Relaxed structures from a DFT study of Al at the coincidence interface of Mo(110) with Ti-terminated TiN(111)

They can include metastable forms and reference structures, such as a clean host or a free molecule. Learned potentials proposed many of the starting structures, and made any amorphous part.

A periodic cell (AlMo83N39Ti52), relaxed in r2SCAN with the first 40 atoms held:
175
Lattice="7.2762 2.5725 0 -1.819 12.8626 0 1.4082 1.3979 23.1221" pbc="T T T"
N 3.259 3.461 18.85
N 6.189 3.461 18.849
N 0.016 13.747 18.849
N 1.681 6.017 18.855
N 4.643 6.024 18.851
N 7.595 6.029 18.851
N 3.031 8.578 18.867
N 5.992 8.583 18.862
N 7.358 11.148 18.868
N 1.496 11.155 18.86
N 4.421 11.15 18.865
N 2.935 13.741 18.851
N 5.852 13.734 18.855
Ti 1.846 2.611 20.042
Ti 4.768 2.605 20.049
Ti 3.209 5.189 20.025
Ti 6.176 5.189 20.032
Ti 1.546 7.737 20.031
Ti 4.521 7.745 20.024
Ti 7.502 7.755 20.022
Ti 2.92 10.304 20.05
Ti 5.861 10.306 20.041
Ti -0.001 10.304 20.053
Ti 1.472 12.885 20.053
Ti 4.369 12.88 20.054
Ti 5.852 15.462 20.052
Mo 3.229 3.897 22.427
Mo 5.931 3.897 22.409
Mo 2.426 6.517 22.389
Mo 5.132 6.501 22.402
Mo 7.82 6.482 22.423
Mo 1.534 9.121 22.399
Mo 4.26 9.118 22.399
Mo 6.982 9.105 22.392
Mo 0.562 11.66 22.371
Mo 3.323 11.675 22.378
Mo 6.073 11.687 22.39
Mo -0.437 14.193 22.389
Mo 2.311 14.204 22.375
Mo 5.072 14.217 22.37
Mo 0.951 1.245 1.495
Mo 0.052 3.823 1.528
Mo 2.771 3.824 1.515
Mo 5.497 3.819 1.508
Mo 1.89 6.398 1.514
Mo 4.61 6.398 1.52
Mo 0.976 8.976 1.473
Mo 3.711 8.974 1.484
Mo 6.442 8.969 1.492
Mo 0.048 11.544 1.47
Mo 2.78 11.549 1.464
Mo 5.516 11.55 1.471
Mo 1.862 14.108 1.487
Mo 4.594 14.112 1.471
Mo 1.873 2.536 3.731
Mo 4.6 2.542 3.715
Mo 0.961 5.114 3.727
Mo 3.694 5.111 3.732
Mo 6.423 5.114 3.726
Mo 0.05 7.69 3.716
Mo 2.778 7.687 3.716
Mo 5.506 7.688 3.725
Mo -0.856 10.258 3.702
Mo 1.876 10.258 3.703
Mo 4.603 10.256 3.701
Mo 0.959 12.831 3.708
Mo 3.689 12.831 3.71
Mo 5.505 15.403 3.715
Mo 0.962 8.976 5.937
Mo 6.417 8.976 5.948
Mo 0.053 11.55 5.934
Mo 2.781 11.546 5.931
Mo 5.502 11.552 5.938
Mo 4.599 14.122 5.946
Mo 0.96 1.261 5.953
Mo 0.046 3.829 5.962
Mo 2.778 3.829 5.963
Mo 5.515 3.819 5.977
Mo 1.869 6.403 5.954
Mo 4.594 6.402 5.954
Mo 3.682 8.984 5.956
Mo 1.875 14.122 5.952
Mo -0.861 10.247 8.132
Mo 4.585 10.257 8.142
Mo 0.994 12.871 8.133
Mo 1.875 2.551 8.191
Mo 4.608 2.553 8.193
Mo 0.944 5.114 8.188
Mo 3.678 5.114 8.192
Mo 6.409 5.116 8.188
Mo 0.032 7.687 8.152
Mo 2.759 7.688 8.163
Mo 5.485 7.687 8.179
Mo 1.839 10.286 8.186
Mo 3.702 12.837 8.171
Mo 5.55 15.394 8.214
Mo 0.979 1.308 10.391
Mo 2.762 3.818 10.409
Mo 5.509 3.822 10.411
Mo 1.798 6.356 10.383
Mo 4.531 6.367 10.391
Mo 7.274 6.379 10.397
Mo 6.345 8.946 10.389
Mo 0.928 8.951 10.397
Mo 3.641 8.963 10.397
Al 0.099 11.622 10.353
Mo 2.836 11.569 10.368
Mo 5.518 11.594 10.378
Mo 1.913 14.111 10.401
Mo 4.642 14.161 10.384
Ti 1.806 2.59 12.722
Ti 4.705 2.595 12.729
Ti 0.349 5.173 12.733
Ti 3.274 5.172 12.729
Ti 6.181 5.171 12.726
Ti 4.679 7.743 12.744
Ti 0.062 10.274 12.745
Ti 5.78 15.451 12.705
Ti 1.715 7.738 12.754
Ti 3.034 10.293 12.769
Ti 6.012 10.301 12.758
Ti 1.446 12.883 12.751
Ti 4.37 12.865 12.753
N 3.265 1.731 13.93
N 1.778 4.321 13.918
N 4.699 4.317 13.925
N 7.617 4.309 13.92
N 0.232 6.898 13.915
N 3.184 6.9 13.914
N 6.126 6.899 13.915
N 1.581 9.459 13.929
N 4.546 9.464 13.925
N 0.012 12.017 13.897
N 2.956 12.022 13.94
N 5.906 12.025 13.928
N 4.364 14.593 13.929
Ti 3.225 3.455 15.127
Ti 6.155 3.455 15.123
Ti 1.706 6.039 15.133
Ti 4.643 6.038 15.131
Ti 7.575 6.035 15.13
Ti 0.142 8.603 15.136
Ti 3.094 8.607 15.141
Ti 6.041 8.612 15.135
Ti 1.519 11.169 15.128
Ti 4.471 11.172 15.138
Ti -0.016 13.734 15.114
Ti 2.92 13.738 15.133
Ti 5.865 13.744 15.118
N 1.794 2.595 16.384
N 4.723 2.595 16.388
N 3.2 5.166 16.381
N 6.139 5.168 16.382
N 1.633 7.739 16.391
N 4.584 7.738 16.387
N 7.533 7.738 16.384
N 0.069 10.311 16.396
N 3.012 10.312 16.396
N 5.96 10.312 16.395
N 1.479 12.883 16.392
N 4.414 12.884 16.395
N 5.829 15.456 16.39
Ti 1.748 4.311 17.649
Ti 3.124 6.872 17.644
Ti 6.076 6.878 17.644
Ti 1.563 9.437 17.647
Ti 4.504 9.436 17.647
Ti 7.45 9.439 17.643
Ti 4.694 4.313 17.65
Ti 7.634 4.313 17.652
Ti 0.049 12.021 17.651
Ti 2.975 12.014 17.652
Ti 5.905 12.013 17.65
Ti 1.47 14.602 17.655
Ti 4.399 14.597 17.653

A periodic cell (AlMo83N39Ti52), relaxed in r2SCAN with the first 40 atoms held:
175
Lattice="7.2762 2.5725 0 -1.819 12.8626 0 1.4082 1.3979 23.1221" pbc="T T T"
N 3.259 3.461 18.85
N 6.189 3.461 18.849
N 0.016 13.747 18.849
N 1.681 6.017 18.855
N 4.643 6.024 18.851
N 7.595 6.029 18.851
N 3.031 8.578 18.867
N 5.992 8.583 18.862
N 7.358 11.148 18.868
N 1.496 11.155 18.86
N 4.421 11.15 18.865
N 2.935 13.741 18.851
N 5.852 13.734 18.855
Ti 1.846 2.611 20.042
Ti 4.768 2.605 20.049
Ti 3.209 5.189 20.025
Ti 6.176 5.189 20.032
Ti 1.546 7.737 20.031
Ti 4.521 7.745 20.024
Ti 7.502 7.755 20.022
Ti 2.92 10.304 20.05
Ti 5.861 10.306 20.041
Ti -0.001 10.304 20.053
Ti 1.472 12.885 20.053
Ti 4.369 12.88 20.054
Ti 5.852 15.462 20.052
Mo 3.229 3.897 22.427
Mo 5.931 3.897 22.409
Mo 2.426 6.517 22.389
Mo 5.132 6.501 22.402
Mo 7.82 6.482 22.423
Mo 1.534 9.121 22.399
Mo 4.26 9.118 22.399
Mo 6.982 9.105 22.392
Mo 0.562 11.66 22.371
Mo 3.323 11.675 22.378
Mo 6.073 11.687 22.39
Mo -0.437 14.193 22.389
Mo 2.311 14.204 22.375
Mo 5.072 14.217 22.37
Mo 0.944 1.239 1.494
Mo 0.046 3.819 1.526
Mo 2.765 3.816 1.517
Mo 5.49 3.816 1.509
Mo 1.882 6.391 1.512
Mo 4.603 6.391 1.522
Mo 0.971 8.97 1.472
Mo 3.704 8.969 1.484
Mo 6.432 8.966 1.492
Mo 0.041 11.539 1.469
Mo 2.775 11.543 1.466
Mo 5.512 11.545 1.471
Mo 1.855 14.102 1.487
Mo 4.584 14.108 1.472
Mo 1.858 2.53 3.727
Mo 4.584 2.53 3.721
Mo 0.946 5.101 3.723
Mo 3.678 5.105 3.733
Mo 6.408 5.099 3.727
Mo 0.041 7.677 3.718
Mo 2.764 7.678 3.718
Mo 5.495 7.677 3.725
Mo -0.868 10.251 3.697
Mo 1.861 10.251 3.704
Mo 4.59 10.25 3.707
Mo 0.946 12.822 3.705
Mo 3.679 12.82 3.705
Mo 5.492 15.393 3.715
Mo 0.936 8.964 5.935
Mo 3.668 8.96 5.933
Mo 6.4 8.962 5.948
Mo 2.754 11.536 5.938
Mo 5.487 11.534 5.936
Mo 4.581 14.106 5.946
Mo 0.944 1.244 5.956
Mo 0.023 3.826 5.974
Mo 2.756 3.818 5.966
Mo 5.49 3.818 5.963
Mo 1.847 6.389 5.952
Mo 4.578 6.386 5.954
Mo 0.036 11.529 5.951
Mo 1.855 14.106 5.953
Mo 2.712 7.65 8.141
Mo -0.877 10.253 8.14
Mo 4.563 10.254 8.139
Mo 1.851 2.527 8.197
Mo 4.583 2.533 8.191
Mo 0.918 5.098 8.195
Mo 3.652 5.088 8.189
Mo 6.397 5.096 8.192
Mo 0 7.676 8.156
Mo 5.429 7.686 8.203
Mo 1.871 10.227 8.178
Mo 0.941 12.83 8.165
Mo 3.681 12.83 8.157
Mo 5.495 15.402 8.181
Mo 0.989 1.268 10.408
Mo 2.735 3.815 10.412
Mo 5.508 3.82 10.41
Mo 4.523 6.334 10.374
Mo 1.786 6.384 10.392
Mo 7.261 6.38 10.404
Mo 0.8 8.948 10.386
Al 3.563 8.915 10.392
Mo 6.332 8.916 10.389
Mo 5.406 11.495 10.396
Mo 0.062 11.567 10.357
Mo 2.729 11.581 10.36
Mo 1.92 14.143 10.395
Mo 4.652 14.139 10.376
Ti 1.809 2.595 12.727
Ti 4.704 2.591 12.729
Ti 0.365 5.175 12.736
Ti 3.281 5.177 12.725
Ti 6.19 5.168 12.727
Ti 4.702 7.737 12.724
Ti 1.426 12.878 12.736
Ti 4.376 12.87 12.75
Ti 5.788 15.447 12.729
Ti 1.725 7.744 12.754
Ti 0.07 10.297 12.753
Ti 3.048 10.318 12.757
Ti 6.05 10.318 12.773
N 3.26 1.734 13.933
N 1.785 4.325 13.92
N 4.703 4.319 13.923
N 7.619 4.313 13.929
N 0.25 6.9 13.918
N 3.195 6.902 13.913
N 6.131 6.903 13.911
N 1.597 9.467 13.919
N 4.569 9.474 13.9
N 0.019 12.021 13.931
N 2.958 12.021 13.929
N 5.912 12.032 13.931
N 4.366 14.593 13.932
Ti 3.228 3.461 15.127
Ti 6.154 3.454 15.126
Ti 1.712 6.045 15.132
Ti 4.649 6.041 15.127
Ti 7.579 6.038 15.131
Ti 0.161 8.61 15.139
Ti 3.107 8.616 15.126
Ti 6.039 8.614 15.123
Ti 1.528 11.171 15.131
Ti 4.477 11.169 15.133
Ti -0.015 13.743 15.126
Ti 2.918 13.739 15.127
Ti 5.859 13.737 15.13
N 1.796 2.598 16.387
N 4.724 2.596 16.388
N 3.205 5.169 16.382
N 6.141 5.169 16.383
N 1.642 7.742 16.388
N 4.589 7.742 16.381
N 7.537 7.742 16.381
N 0.074 10.312 16.399
N 3.018 10.31 16.394
N 5.967 10.313 16.393
N 1.482 12.884 16.395
N 4.414 12.883 16.397
N 5.831 15.458 16.392
Ti 1.752 4.309 17.65
Ti 3.125 6.875 17.64
Ti 6.078 6.881 17.642
Ti 1.567 9.437 17.647
Ti 4.506 9.437 17.645
Ti 7.451 9.44 17.643
Ti 4.696 4.313 17.652
Ti 7.633 4.315 17.654
Ti 0.05 12.02 17.654
Ti 2.978 12.015 17.651
Ti 5.907 12.014 17.652
Ti 1.471 14.602 17.655
Ti 4.4 14.598 17.655

A periodic cell (AlMo83N39Ti52), relaxed in r2SCAN with the first 40 atoms held:
175
Lattice="7.2762 2.5725 0 -1.819 12.8626 0 1.4082 1.3979 23.1221" pbc="T T T"
N 3.259 3.461 18.85
N 6.189 3.461 18.849
N 0.016 13.747 18.849
N 1.681 6.017 18.855
N 4.643 6.024 18.851
N 7.595 6.029 18.851
N 3.031 8.578 18.867
N 5.992 8.583 18.862
N 7.358 11.148 18.868
N 1.496 11.155 18.86
N 4.421 11.15 18.865
N 2.935 13.741 18.851
N 5.852 13.734 18.855
Ti 1.846 2.611 20.042
Ti 4.768 2.605 20.049
Ti 3.209 5.189 20.025
Ti 6.176 5.189 20.032
Ti 1.546 7.737 20.031
Ti 4.521 7.745 20.024
Ti 7.502 7.755 20.022
Ti 2.92 10.304 20.05
Ti 5.861 10.306 20.041
Ti -0.001 10.304 20.053
Ti 1.472 12.885 20.053
Ti 4.369 12.88 20.054
Ti 5.852 15.462 20.052
Mo 3.229 3.897 22.427
Mo 5.931 3.897 22.409
Mo 2.426 6.517 22.389
Mo 5.132 6.501 22.402
Mo 7.82 6.482 22.423
Mo 1.534 9.121 22.399
Mo 4.26 9.118 22.399
Mo 6.982 9.105 22.392
Mo 0.562 11.66 22.371
Mo 3.323 11.675 22.378
Mo 6.073 11.687 22.39
Mo -0.437 14.193 22.389
Mo 2.311 14.204 22.375
Mo 5.072 14.217 22.37
Mo 0.948 1.244 1.496
Mo 0.053 3.822 1.524
Mo 2.773 3.818 1.522
Mo 5.496 3.821 1.501
Mo 1.891 6.394 1.51
Mo 4.611 6.394 1.524
Mo 0.975 8.976 1.478
Mo 3.71 8.969 1.48
Mo 6.44 8.968 1.496
Mo 0.047 11.541 1.47
Mo 2.783 11.544 1.466
Mo 5.517 11.544 1.464
Mo 1.86 14.106 1.487
Mo 4.591 14.11 1.481
Mo 1.867 2.533 3.725
Mo 4.598 2.533 3.724
Mo 0.96 5.106 3.73
Mo 3.691 5.104 3.732
Mo 6.425 5.098 3.738
Mo 0.054 7.684 3.712
Mo 2.779 7.683 3.719
Mo 5.508 7.681 3.721
Mo -0.857 10.255 3.705
Mo 1.878 10.253 3.699
Mo 4.598 10.261 3.715
Mo 0.958 12.826 3.699
Mo 3.693 12.825 3.699
Mo 5.5 15.398 3.713
Mo 0.955 8.966 5.935
Mo 3.695 8.964 5.935
Mo 0.041 11.53 5.912
Mo 5.505 11.538 5.928
Mo 1.883 14.126 5.919
Mo 4.6 14.113 5.939
Mo 0.982 1.234 5.988
Mo 0.039 3.821 5.958
Mo 2.779 3.824 5.963
Mo 5.505 3.823 5.96
Mo 1.866 6.392 5.957
Mo 4.594 6.395 5.961
Mo 6.417 8.965 5.951
Mo 2.757 11.556 5.961
Mo 1.882 10.23 8.132
Mo -0.833 10.285 8.148
Mo 4.592 10.261 8.14
Mo 3.735 12.827 8.147
Mo 4.581 2.506 8.19
Mo 1.853 2.562 8.188
Mo 0.941 5.101 8.188
Mo 3.683 5.098 8.194
Mo 6.404 5.093 8.201
Mo 0.021 7.686 8.153
Mo 2.751 7.68 8.164
Mo 5.483 7.678 8.181
Al 0.976 12.84 8.17
Mo 5.482 15.405 8.183
Mo 2.753 11.594 10.306
Mo 1.038 1.245 10.38
Mo 2.759 3.811 10.41
Mo 5.526 3.83 10.419
Mo 1.792 6.351 10.38
Mo 4.529 6.358 10.389
Mo 7.276 6.369 10.407
Mo 3.612 8.939 10.393
Mo 6.339 8.931 10.383
Mo 0.884 8.959 10.396
Mo 0.074 11.547 10.38
Mo 5.458 11.537 10.393
Mo 4.671 14.147 10.383
Mo 1.955 14.15 10.411
Ti 1.808 2.599 12.726
Ti 4.709 2.597 12.731
Ti 0.349 5.175 12.734
Ti 3.278 5.177 12.728
Ti 6.189 5.172 12.724
Ti 4.68 7.748 12.742
Ti 3.034 10.3 12.736
Ti 1.425 12.881 12.732
Ti 4.368 12.866 12.743
Ti 5.786 15.45 12.727
Ti 1.716 7.744 12.752
Ti 0.051 10.288 12.766
Ti 6.016 10.305 12.762
N 3.259 1.738 13.928
N 1.78 4.325 13.918
N 4.699 4.323 13.924
N 7.618 4.313 13.925
N 0.235 6.901 13.915
N 3.186 6.905 13.911
N 6.126 6.904 13.914
N 1.587 9.463 13.923
N 4.545 9.469 13.916
N 0.013 12.02 13.927
N 2.95 12.024 13.92
N 5.897 12.027 13.933
N 4.363 14.592 13.929
Ti 3.226 3.461 15.13
Ti 6.154 3.457 15.125
Ti 1.706 6.043 15.132
Ti 4.643 6.042 15.13
Ti 7.574 6.038 15.128
Ti 0.143 8.606 15.14
Ti 3.093 8.614 15.133
Ti 6.042 8.616 15.136
Ti 1.52 11.17 15.129
Ti 4.466 11.173 15.134
Ti -0.015 13.74 15.124
Ti 2.915 13.74 15.124
Ti 5.852 13.742 15.132
N 1.794 2.598 16.385
N 4.722 2.596 16.388
N 3.201 5.169 16.382
N 6.138 5.17 16.382
N 1.634 7.741 16.39
N 4.584 7.742 16.385
N 7.533 7.741 16.383
N 0.07 10.312 16.398
N 3.011 10.312 16.395
N 5.958 10.313 16.394
N 1.479 12.884 16.393
N 4.409 12.883 16.396
N 5.829 15.458 16.392
Ti 1.749 4.312 17.648
Ti 3.124 6.874 17.642
Ti 6.076 6.879 17.643
Ti 1.565 9.438 17.648
Ti 4.503 9.437 17.645
Ti 7.45 9.441 17.644
Ti 2.975 12.016 17.65
Ti 5.905 12.012 17.649
Ti 4.694 4.313 17.651
Ti 7.633 4.314 17.653
Ti 0.049 12.021 17.653
Ti 1.471 14.602 17.655
Ti 4.398 14.597 17.654

A periodic cell (Mo84N39Ti52), relaxed in r2SCAN with the first 40 atoms held:
175
Lattice="7.2762 2.5725 0 -1.819 12.8626 0 1.4082 1.3979 23.1221" pbc="T T T"
N 3.259 3.461 18.85
N 6.189 3.461 18.849
N 0.016 13.747 18.849
N 1.681 6.017 18.855
N 4.643 6.024 18.851
N 7.595 6.029 18.851
N 3.031 8.578 18.867
N 5.992 8.583 18.862
N 7.358 11.148 18.868
N 1.496 11.155 18.86
N 4.421 11.15 18.865
N 2.935 13.741 18.851
N 5.852 13.734 18.855
Ti 1.846 2.611 20.042
Ti 4.768 2.605 20.049
Ti 3.209 5.189 20.025
Ti 6.176 5.189 20.032
Ti 1.546 7.737 20.031
Ti 4.521 7.745 20.024
Ti 7.502 7.755 20.022
Ti 2.92 10.304 20.05
Ti 5.861 10.306 20.041
Ti -0.001 10.304 20.053
Ti 1.472 12.885 20.053
Ti 4.369 12.88 20.054
Ti 5.852 15.462 20.052
Mo 3.229 3.897 22.427
Mo 5.931 3.897 22.409
Mo 2.426 6.517 22.389
Mo 5.132 6.501 22.402
Mo 7.82 6.482 22.423
Mo 1.534 9.121 22.399
Mo 4.26 9.118 22.399
Mo 6.982 9.105 22.392
Mo 0.562 11.66 22.371
Mo 3.323 11.675 22.378
Mo 6.073 11.687 22.39
Mo -0.437 14.193 22.389
Mo 2.311 14.204 22.375
Mo 5.072 14.217 22.37
Mo 0.954 1.244 1.495
Mo 0.056 3.823 1.524
Mo 2.776 3.821 1.518
Mo 5.501 3.819 1.506
Mo 1.895 6.396 1.509
Mo 4.615 6.396 1.521
Mo 0.98 8.975 1.472
Mo 3.714 8.973 1.481
Mo 6.445 8.97 1.493
Mo 0.051 11.543 1.468
Mo 2.785 11.547 1.466
Mo 5.521 11.549 1.468
Mo 1.865 14.107 1.484
Mo 4.595 14.111 1.474
Mo 1.879 2.536 3.724
Mo 4.604 2.537 3.719
Mo 0.969 5.111 3.725
Mo 3.7 5.109 3.728
Mo 6.429 5.108 3.728
Mo 0.061 7.685 3.708
Mo 2.787 7.685 3.714
Mo 5.515 7.685 3.72
Mo -0.848 10.257 3.697
Mo 1.882 10.257 3.699
Mo 4.61 10.257 3.703
Mo 0.964 12.829 3.705
Mo 3.696 12.829 3.7
Mo 5.511 15.401 3.712
Mo 1.879 6.398 5.95
Mo 0.969 8.973 5.934
Mo 3.7 8.971 5.939
Mo 6.429 8.971 5.944
Mo 0.062 11.547 5.939
Mo 2.787 11.548 5.934
Mo 5.515 11.547 5.933
Mo 4.613 14.118 5.946
Mo 0.974 1.254 5.959
Mo 0.057 3.826 5.96
Mo 2.787 3.827 5.963
Mo 5.518 3.827 5.963
Mo 4.606 6.398 5.955
Mo 1.886 14.117 5.952
Mo 0.047 7.687 8.146
Mo -0.834 10.262 8.149
Mo 1.887 10.26 8.138
Mo 4.605 10.26 8.136
Mo 1.886 2.538 8.195
Mo 4.619 2.542 8.191
Mo 0.956 5.109 8.185
Mo 3.691 5.107 8.192
Mo 6.427 5.108 8.195
Mo 2.77 7.686 8.161
Mo 5.499 7.684 8.175
Mo 0.985 12.839 8.171
Mo 3.714 12.838 8.161
Mo 5.531 15.409 8.182
Mo 1.023 1.272 10.41
Mo 2.771 3.816 10.409
Mo 5.536 3.831 10.413
Mo 1.811 6.359 10.383
Mo 4.544 6.363 10.39
Mo 7.289 6.374 10.401
Mo 6.362 8.938 10.385
Mo 0.927 8.967 10.39
Mo 3.641 8.951 10.392
Mo 0.133 11.583 10.364
Mo 2.824 11.576 10.357
Mo 5.507 11.557 10.373
Mo 1.959 14.146 10.401
Mo 4.696 14.154 10.383
Ti 1.81 2.599 12.729
Ti 4.706 2.594 12.729
Ti 0.348 5.178 12.734
Ti 3.276 5.178 12.729
Ti 6.187 5.175 12.728
Ti 4.676 7.749 12.744
Ti 1.423 12.874 12.736
Ti 4.358 12.869 12.745
Ti 5.786 15.452 12.731
Ti 1.708 7.744 12.754
Ti 0.041 10.293 12.755
Ti 3.02 10.297 12.759
Ti 6.005 10.306 12.759
N 3.257 1.736 13.931
N 1.777 4.328 13.918
N 4.699 4.322 13.923
N 7.616 4.315 13.928
N 0.228 6.902 13.914
N 3.182 6.905 13.912
N 6.124 6.905 13.914
N 1.575 9.462 13.928
N 4.54 9.469 13.92
N 0.01 12.02 13.933
N 2.946 12.023 13.932
N 5.893 12.028 13.931
N 4.359 14.594 13.933
Ti 3.224 3.463 15.129
Ti 6.15 3.458 15.127
Ti 1.703 6.044 15.133
Ti 4.64 6.043 15.131
Ti 7.572 6.04 15.129
Ti 0.139 8.605 15.139
Ti 3.09 8.611 15.138
Ti 6.037 8.616 15.135
Ti 1.515 11.169 15.132
Ti 4.463 11.173 15.136
Ti -0.019 13.743 15.126
Ti 2.912 13.74 15.127
Ti 5.848 13.74 15.129
N 1.793 2.598 16.385
N 4.72 2.597 16.388
N 3.199 5.17 16.383
N 6.137 5.17 16.383
N 1.631 7.741 16.391
N 4.582 7.741 16.387
N 7.531 7.742 16.384
N 0.067 10.311 16.399
N 3.009 10.312 16.398
N 5.956 10.313 16.396
N 1.477 12.884 16.395
N 4.407 12.883 16.398
N 5.827 15.458 16.392
Ti 1.748 4.311 17.648
Ti 3.123 6.874 17.642
Ti 6.075 6.879 17.643
Ti 1.563 9.437 17.649
Ti 4.503 9.437 17.646
Ti 7.449 9.44 17.644
Ti 4.693 4.314 17.651
Ti 7.632 4.314 17.654
Ti 0.048 12.02 17.653
Ti 2.974 12.016 17.652
Ti 5.904 12.012 17.651
Ti 1.47 14.602 17.655
Ti 4.398 14.598 17.654

A slab (AlMo83N39Ti52, net moment 8.1 μB), relaxed in r2SCAN with the first 40 atoms held:
175
Lattice="7.2762 2.5725 0 -1.819 12.8626 0 0 0 33.65" pbc="T T F"
N 1.835 0.884 12.577
N 0.319 3.456 12.578
N 3.259 3.461 12.578
N 6.189 3.461 12.577
N 1.681 6.017 12.583
N 4.643 6.024 12.578
N 0.082 8.575 12.595
N 3.031 8.578 12.595
N 5.992 8.583 12.59
N -1.424 11.161 12.583
N 1.496 11.155 12.588
N 4.421 11.15 12.592
N 2.935 13.741 12.579
Ti 1.846 2.611 13.77
Ti 4.768 2.605 13.777
Ti 0.226 5.182 13.75
Ti 3.209 5.189 13.752
Ti 6.176 5.189 13.76
Ti 1.546 7.737 13.759
Ti 4.521 7.745 13.751
Ti -0.001 10.304 13.781
Ti 2.92 10.304 13.777
Ti 5.861 10.306 13.769
Ti -1.424 12.889 13.78
Ti 1.472 12.885 13.781
Ti 4.369 12.88 13.781
Mo 1.382 1.33 16.116
Mo 5.931 3.897 16.137
Mo -0.294 6.532 16.12
Mo 2.426 6.517 16.117
Mo 5.132 6.501 16.129
Mo -1.203 9.114 16.118
Mo 1.534 9.121 16.127
Mo 4.26 9.118 16.127
Mo 0.562 11.66 16.099
Mo 3.323 11.675 16.106
Mo 2.311 14.204 16.103
Mo 5.072 14.217 16.098
Mo 0.544 3.909 16.151
Mo 3.229 3.897 16.155
Ti 1.795 2.604 6.5
Ti 4.732 2.603 6.5
Ti 0.252 5.179 6.499
Ti 3.193 5.178 6.499
Ti 6.132 5.177 6.5
Ti 1.647 7.751 6.5
Ti 4.588 7.751 6.499
Ti 0.105 10.322 6.502
Ti 3.043 10.323 6.502
Ti 5.983 10.323 6.501
Ti -1.427 12.893 6.501
Ti 1.509 12.893 6.502
Ti 4.445 12.894 6.502
N 0.342 1.745 7.635
N 3.278 1.745 7.637
N 1.742 4.319 7.634
N 4.68 4.318 7.634
N 0.196 6.888 7.636
N 3.137 6.89 7.635
N 6.078 6.891 7.634
N 1.591 9.459 7.639
N 4.531 9.46 7.637
N 0.055 12.032 7.64
N 2.991 12.032 7.64
N 5.929 12.031 7.64
N 4.395 14.606 7.638
Ti 1.824 0.884 8.855
Ti 0.289 3.459 8.851
Ti 3.228 3.459 8.852
Ti 6.165 3.458 8.854
Ti 1.683 6.029 8.852
Ti 4.625 6.031 8.851
Ti 0.136 8.598 8.857
Ti 3.076 8.599 8.855
Ti 6.017 8.601 8.854
Ti -1.401 11.171 8.857
Ti 1.536 11.17 8.857
Ti 4.473 11.169 8.858
Ti 2.94 13.745 8.856
N 1.789 2.6 10.114
N 4.723 2.6 10.116
N 0.242 5.168 10.114
N 3.186 5.169 10.113
N 6.127 5.171 10.113
N 1.625 7.738 10.118
N 4.571 7.739 10.115
N 0.079 10.311 10.122
N 3.017 10.31 10.122
N 5.958 10.31 10.121
N -1.441 12.889 10.118
N 1.49 12.887 10.12
N 4.422 12.885 10.121
Ti 0.354 1.743 11.386
Ti 3.289 1.742 11.387
Ti 1.744 4.309 11.38
Ti 4.69 4.313 11.383
Ti 0.168 6.869 11.377
Ti 3.118 6.873 11.375
Ti 6.07 6.878 11.376
Ti 1.562 9.44 11.38
Ti 4.5 9.439 11.379
Ti 0.05 12.024 11.383
Ti 2.976 12.02 11.382
Ti 5.905 12.016 11.382
Ti 4.4 14.601 11.385
Mo 2.364 2.641 18.341
Mo 5.094 2.641 18.332
Mo 0.58 7.795 18.338
Mo -0.347 10.374 18.32
Mo 2.388 10.373 18.323
Mo 5.124 10.373 18.333
Mo -1.27 12.934 18.319
Mo 1.461 12.94 18.318
Mo 4.193 12.945 18.313
Mo -0.368 2.643 18.354
Mo 1.465 5.221 18.374
Mo 4.183 5.223 18.359
Mo 3.303 7.798 18.361
Mo 6.023 7.797 18.366
Mo -1.256 9.079 20.549
Mo 1.461 1.36 20.562
Mo 0.562 3.933 20.569
Mo 3.29 3.927 20.573
Mo 6.012 3.934 20.558
Mo -0.353 6.512 20.569
Mo 2.378 6.51 20.57
Mo 5.109 6.506 20.573
Mo 1.468 9.087 20.564
Mo 4.196 9.084 20.561
Mo 0.561 11.653 20.555
Mo 3.293 11.652 20.555
Mo 2.373 14.222 20.559
Mo 5.105 14.223 20.56
Mo -0.352 2.64 22.809
Mo 2.373 2.648 22.795
Mo 5.104 2.643 22.798
Mo 1.468 5.221 22.798
Mo 4.195 5.218 22.8
Mo 0.562 7.799 22.796
Mo 3.289 7.796 22.796
Mo 6.017 7.795 22.793
Mo -0.347 10.371 22.793
Mo 2.384 10.367 22.788
Mo 5.108 10.376 22.804
Mo -1.266 12.938 22.789
Mo 1.468 12.938 22.779
Mo 4.203 12.937 22.786
Mo 0.551 3.935 25.032
Mo 3.281 3.934 25.038
Mo 6.012 3.928 25.031
Mo -0.349 6.51 25.033
Mo 2.377 6.508 25.042
Mo 5.104 6.506 25.035
Mo -1.255 9.087 25.029
Mo 1.475 9.082 25.036
Mo 4.205 9.081 25.029
Mo 0.549 11.64 24.999
Mo 2.389 14.237 25.001
Mo 5.107 14.225 25.032
Mo 1.493 1.338 25.059
Mo 3.265 11.677 25.056
Mo 2.329 2.672 27.141
Mo 2.428 10.344 27.14
Mo 4.25 12.907 27.147
Mo -1.313 12.969 27.148
Mo 5.073 2.583 27.168
Mo 1.462 5.239 27.163
Mo 4.205 5.199 27.154
Mo 6.901 5.212 27.158
Mo 0.552 7.818 27.153
Mo 3.293 7.778 27.162
Mo 6.016 7.795 27.159
Mo -0.315 10.431 27.167
Mo 5.132 10.376 27.157
Al 1.469 12.939 27.316
